Relaxed point defects in BaHoCuS3 (Cmcm)

Each is one defect in a periodic cell, named by the atoms that it adds and removes. Nearby atoms may have rearranged, and its site needn't be the most stable one. Unless it was free, the lattice is the bulk crystal's, which may come from another functional.

One Cu vacancy (Ba20Cu19Ho20S60, charge -1), relaxed in r2SCAN:
119
Lattice="0 -13.5257 0 -9.9874 -6.7629 10.1772 -9.9874 -6.7629 -10.1772" pbc="T T T"
Ho -9.988 -6.765 -10.169
S -9.986 -11.72 -9.638
Cu -11.984 -19.866 -7.633
Ba -9.99 -16.748 -7.636
S -12.074 -14.415 -7.633
S -7.906 -14.42 -7.633
Ba -11.938 -10.132 -7.635
Ba -8.035 -10.133 -7.635
S -9.987 -7.653 -7.633
Cu -7.994 -6.335 -7.633
S -11.986 -18.528 -5.73
S -7.992 -18.526 -5.729
S -14 -11.752 -5.722
S -5.974 -11.759 -5.726
S -9.986 -11.721 -5.628
Ho -13.982 -20.298 -5.092
Ho -11.959 -13.504 -5.132
Ho -8.016 -13.506 -5.132
Ho -9.988 -6.765 -5.097
Ho -5.993 -6.769 -5.093
S -9.989 -15.297 -4.467
S -5.989 -15.302 -4.453
S -11.993 -8.527 -4.459
S -7.981 -8.521 -4.454
S -13.987 -15.296 -4.45
Ba -11.994 -16.987 -2.564
Ba -7.985 -16.989 -2.565
Ba -9.985 -10.265 -2.619
Cu -15.978 -20.748 -2.544
Cu -11.985 -20.749 -2.544
S -13.981 -19.428 -2.547
S -9.992 -19.421 -2.547
Ba -15.981 -17.003 -2.539
Cu -13.985 -13.966 -2.545
Cu -9.987 -13.976 -2.547
Cu -5.99 -13.985 -2.544
S -15.981 -12.655 -2.542
S -11.99 -12.676 -2.543
S -7.981 -12.679 -2.543
S -3.994 -12.665 -2.543
Ba -13.979 -10.241 -2.544
Ba -5.993 -10.24 -2.544
Cu -7.99 -7.2 -2.544
Cu -3.997 -7.204 -2.544
S -5.993 -5.892 -2.547
Ba -3.992 -3.478 -2.54
S -15.977 -22.066 -0.636
S -17.968 -15.285 -0.634
S -13.985 -15.302 -0.634
S -9.988 -15.31 -0.641
S -5.99 -15.308 -0.631
S -11.979 -8.547 -0.639
S -7.993 -8.54 -0.645
S -3.999 -8.534 -0.638
S -2.005 -1.765 -0.629
Ho -18.003 -20.269 0.043
Ho -13.987 -20.306 -0.003
Ho -15.98 -13.531 0.004
Ho -11.984 -13.538 -0.007
Ho -7.99 -13.54 -0.007
Ho -3.994 -13.535 0.004
Ho -9.988 -6.777 -0.006
Ho -5.988 -6.774 -0.003
Ho -1.972 -6.741 0.044
S -17.979 -25.288 0.64
S -15.962 -18.521 0.637
S -11.984 -18.534 0.633
S -7.994 -18.528 0.63
S -13.975 -11.768 0.633
S -9.986 -11.77 0.633
S -5.999 -11.771 0.634
S -1.998 -11.764 0.641
S -4.012 -4.988 0.634
Ba -15.973 -23.586 2.543
S -13.958 -21.17 2.544
Cu -15.965 -19.871 2.544
Cu -11.981 -19.865 2.544
Ba -13.99 -16.834 2.542
Ba -9.99 -16.838 2.542
Ba -5.986 -16.833 2.543
S -15.988 -14.415 2.545
S -11.985 -14.407 2.544
S -7.99 -14.41 2.544
S -3.987 -14.419 2.544
Cu -13.983 -13.091 2.544
Cu -9.985 -13.091 2.544
Cu -5.99 -13.1 2.544
Ba -11.984 -10.075 2.542
Ba -7.988 -10.073 2.542
Ba -4.005 -10.058 2.542
S -9.985 -7.645 2.545
S -6.018 -7.635 2.545
Cu -7.997 -6.321 2.544
Cu -4.014 -6.328 2.544
S -11.984 -18.535 4.454
S -7.994 -18.529 4.458
S -13.975 -11.769 4.455
S -9.986 -11.771 4.454
S -5.999 -11.772 4.453
Ho -13.987 -20.305 5.091
Ho -11.984 -13.538 5.095
Ho -7.99 -13.54 5.095
Ho -9.988 -6.777 5.095
Ho -5.989 -6.774 5.092
S -13.986 -15.302 5.723
S -9.989 -15.31 5.73
S -5.991 -15.306 5.72
S -11.979 -8.547 5.729
S -7.993 -8.54 5.735
Cu -11.985 -20.749 7.633
S -9.992 -19.421 7.635
Cu -9.988 -13.976 7.635
S -11.99 -12.676 7.631
S -7.982 -12.679 7.631
Cu -7.99 -7.2 7.633
Ba -11.993 -16.987 7.657
Ba -7.986 -16.988 7.658
Ba -9.986 -10.264 7.711
S -9.989 -15.297 9.556
